Relaxed point defects in HoZnPO (R-3m)

Each is one defect in a periodic cell, named by the atoms that it adds and removes. Nearby atoms may have rearranged, and its site needn't be the most stable one. Unless it was free, the lattice is the bulk crystal's, which may come from another functional.

Cu in place of one Zn atom (CuHo14O14P14Zn13, charge -3), loosely relaxed in r2SCAN:
56
Lattice="-9.6367 -3.3382 0 -7.7093 6.6765 0 -1.9273 -1.1127 -10.039" pbc="T T T"
O -9.634 -3.308 -9.22
O -7.701 -0.147 -9.18
O -11.561 -0.018 -9.204
O -3.827 0.009 -9.217
O -15.29 0.068 -9.175
O -13.489 3.327 -9.207
O -9.751 3.388 -9.202
Ho -7.714 -2.292 -8.677
Ho -11.555 -2.245 -8.665
Ho -17.356 0.949 -8.711
Ho -13.425 1.117 -8.666
Ho -9.5 1.168 -8.717
Ho -5.892 1.178 -8.71
Ho -11.58 4.489 -8.659
P -9.611 5.552 -6.76
P -13.477 -1.149 -6.661
P -9.626 -1.137 -6.663
P -5.763 -1.105 -6.665
P -15.415 2.211 -6.664
P -11.525 2.224 -6.669
P -7.717 2.223 -6.654
Zn -9.67 -3.378 -5.866
Zn -11.551 -0.002 -5.925
Zn -7.701 -0.014 -5.914
Zn -3.781 -0.049 -5.865
Zn -13.473 3.339 -5.919
Zn -5.76 3.329 -5.926
Zn -9.625 3.405 -5.86
Cu -9.628 5.568 -4.212
Zn -9.633 -1.153 -4.113
Zn -5.761 -1.103 -4.106
Zn -15.418 2.244 -4.118
Zn -11.517 2.219 -4.109
Zn -7.737 2.226 -4.108
Zn -3.858 2.187 -4.12
P -9.647 -3.372 -3.37
P -11.569 -0.008 -3.377
P -7.706 0.004 -3.385
P -3.82 -0.017 -3.372
P -13.468 3.328 -3.385
P -5.778 3.339 -3.392
P -9.621 3.388 -3.371
Ho -7.693 -2.179 -1.402
Ho -9.681 1.108 -1.397
Ho -1.886 1.055 -1.411
Ho -5.758 1.248 -1.357
Ho -7.597 4.378 -1.368
Ho -11.533 4.465 -1.416
Ho -13.602 1.046 -1.34
O -9.622 -1.113 -0.854
O -5.756 -1.147 -0.859
O -7.807 2.136 -0.878
O -3.731 2.147 -0.872
O -11.549 2.241 -0.851
O -15.399 2.355 -0.875
O -9.652 5.556 -0.828

Cu in place of one Zn atom (CuHo14O14P14Zn13, charge -2, atomic moments summing to 0.6 μB), loosely relaxed in r2SCAN:
56
Lattice="-9.6367 -3.3382 0 -7.7093 6.6765 0 -1.9273 -1.1127 -10.039" pbc="T T T"
O -9.63 -3.33 -9.227
O -11.569 -0.079 -9.193
O -15.416 -0.004 -9.196
O -7.691 0.004 -9.203
O -3.873 0.026 -9.214
O -13.562 3.386 -9.193
O -9.559 3.365 -9.208
Ho -11.574 -2.267 -8.666
Ho -7.725 -2.208 -8.664
Ho -17.331 1.125 -8.659
Ho -13.424 1.149 -8.685
Ho -9.699 1.148 -8.692
Ho -5.776 1.11 -8.65
Ho -11.549 4.378 -8.673
P -9.633 5.551 -6.751
P -13.486 -1.13 -6.662
P -9.637 -1.137 -6.667
P -5.756 -1.105 -6.661
P -15.419 2.229 -6.673
P -11.55 2.228 -6.662
P -7.726 2.22 -6.662
Zn -9.682 -3.378 -5.864
Zn -11.557 -0.004 -5.917
Zn -7.706 -0.011 -5.916
Zn -3.784 -0.032 -5.858
Zn -13.49 3.348 -5.916
Zn -5.778 3.341 -5.926
Zn -9.628 3.397 -5.865
Cu -9.634 5.558 -4.203
Zn -9.638 -1.146 -4.108
Zn -5.762 -1.085 -4.103
Zn -15.43 2.25 -4.11
Zn -11.544 2.229 -4.112
Zn -7.736 2.228 -4.113
Zn -3.873 2.203 -4.112
P -9.667 -3.361 -3.369
P -11.565 0.006 -3.382
P -7.719 0.006 -3.375
P -3.813 -0.014 -3.361
P -13.48 3.354 -3.38
P -9.638 3.376 -3.372
P -5.796 3.351 -3.382
Ho -7.724 -2.222 -1.419
Ho -13.524 1.11 -1.389
Ho -5.745 1.085 -1.406
Ho -1.916 1.131 -1.412
Ho -9.635 1.219 -1.377
Ho -11.47 4.429 -1.382
Ho -7.79 4.424 -1.39
O -9.63 -1.114 -0.853
O -5.793 -1.119 -0.851
O -11.645 2.182 -0.857
O -7.627 2.162 -0.86
O -15.411 2.237 -0.85
O -3.854 2.235 -0.841
O -9.621 5.653 -0.831
